Relaxed surfaces of PRb2K (F-43m)

Miller indices refer to the conventional cell with roughly a = 8.1 Å. A slab's termination, or an adsorbate's site, needn't be the most stable one. Unless it was free, the lattice is the bulk crystal's, which may come from another functional.

A (100) slab (8 K, 8 P and 16 Rb atoms), relaxed in r2SCAN with the first 12 atoms held:
32
Lattice="5.7619 0 0 0 11.5238 0 0 0 32.1971" pbc="T T F"
Rb 0 0 14.061
P 2.881 2.881 14.061
Rb 0 5.762 14.061
P 2.881 8.643 14.061
Rb 2.881 0 16.099
K 0 2.881 16.099
Rb 2.881 5.762 16.099
K 0 8.643 16.099
P 0 0 18.136
Rb 2.881 2.881 18.136
P 0 5.762 18.136
Rb 2.881 8.643 18.136
K 0 8.646 8.059
Rb 2.881 0.671 8.286
Rb 2.881 5.099 8.272
P 0 6.058 9.983
P 0 11.225 9.992
Rb 2.881 8.643 10.439
Rb 0 2.881 11.406
K 2.881 0.31 11.941
K 2.881 5.446 11.928
Rb 0 8.639 12.182
K 2.881 5.753 20.088
Rb 0 2.631 20.226
Rb 0 8.921 20.242
K 2.881 0 20.93
Rb 0 5.812 21.801
P 2.881 3.165 22.241
P 2.881 8.33 22.212
K 0 2.307 23.75
Rb 0 9.398 23.9
Rb 2.881 5.758 24.388

A (100) slab (8 K, 8 P and 16 Rb atoms), relaxed in r2SCAN with the first 12 atoms held:
32
Lattice="8.1485 0 0 0 8.1485 0 0 0 32.1971" pbc="T T F"
Rb 0 0 14.061
P 4.074 0 14.061
P 0 4.074 14.061
Rb 4.074 4.074 14.061
Rb 2.037 2.037 16.099
K 6.111 2.037 16.099
K 2.037 6.111 16.099
Rb 6.111 6.111 16.099
P 0 0 18.136
Rb 4.074 0 18.136
Rb 0 4.074 18.136
P 4.074 4.074 18.136
Rb 2.037 2.037 8.01
K 2.037 6.111 8.321
Rb 6.861 4.096 8.656
Rb 5.362 8.127 8.656
P 0.115 0 9.89
P 3.959 4.075 9.89
K 2.037 2.037 11.772
Rb 6.111 2.037 11.858
Rb 2.037 6.111 11.886
K 6.111 6.111 11.86
K 2.037 2.037 20.337
Rb 6.111 2.037 20.311
Rb 2.037 6.111 20.339
K 6.111 6.111 20.425
P 4.189 0 22.307
P 8.034 4.074 22.307
Rb 1.288 0.021 23.541
Rb 2.786 4.053 23.541
K 6.111 2.037 23.877
Rb 6.111 6.111 24.187

A (100) slab (4 K, 4 P and 8 Rb atoms), relaxed in r2SCAN with the first 8 atoms held:
16
Lattice="5.7619 0 0 0 5.7619 0 0 0 30.16" pbc="T T F"
K 2.881 0 12.024
Rb 0 2.881 12.024
P 0 0 14.061
Rb 2.881 2.881 14.061
Rb 2.881 0 16.099
K 0 2.881 16.099
Rb 0 0 18.136
P 2.881 2.881 18.136
Rb 2.881 0 7.54
K 0 2.881 7.891
P 2.881 2.881 9.898
Rb 0 0 10.208
Rb 0 2.881 20.331
K 2.881 0 20.372
P 0 0 21.963
Rb 2.881 2.881 23.174

A (111) slab (3 K, 3 P and 6 Rb atoms), relaxed in r2SCAN with the first 4 atoms held:
12
Lattice="5.7619 0 0 -2.8809 4.9899 0 0 0 28.8376" pbc="T T F"
Rb 2.881 1.663 12.655
K 0 0 13.831
P 0 3.327 15.007
Rb 2.881 1.663 16.183
Rb 0 3.327 7.602
K 2.881 1.663 9.122
P 0 0 9.807
Rb 0 3.327 11.282
Rb 0 0 17.65
K 0 3.327 19.226
P 2.881 1.663 19.61
Rb 0 0 21.358

A (111) slab (3 K, 3 P and 6 Rb atoms), relaxed in r2SCAN with the first 4 atoms held:
12
Lattice="5.7619 0 0 -2.8809 4.9899 0 0 0 28.8376" pbc="T T F"
Rb 2.881 1.663 12.655
K 0 0 13.831
P 0 3.327 15.007
Rb 2.881 1.663 16.183
Rb 0 3.327 7.553
K 2.881 1.663 9.163
P 0 0 9.958
Rb 0 3.327 11.305
Rb 0 0 17.605
K 0 3.327 19.183
P 2.881 1.663 19.611
Rb 0 0 21.334
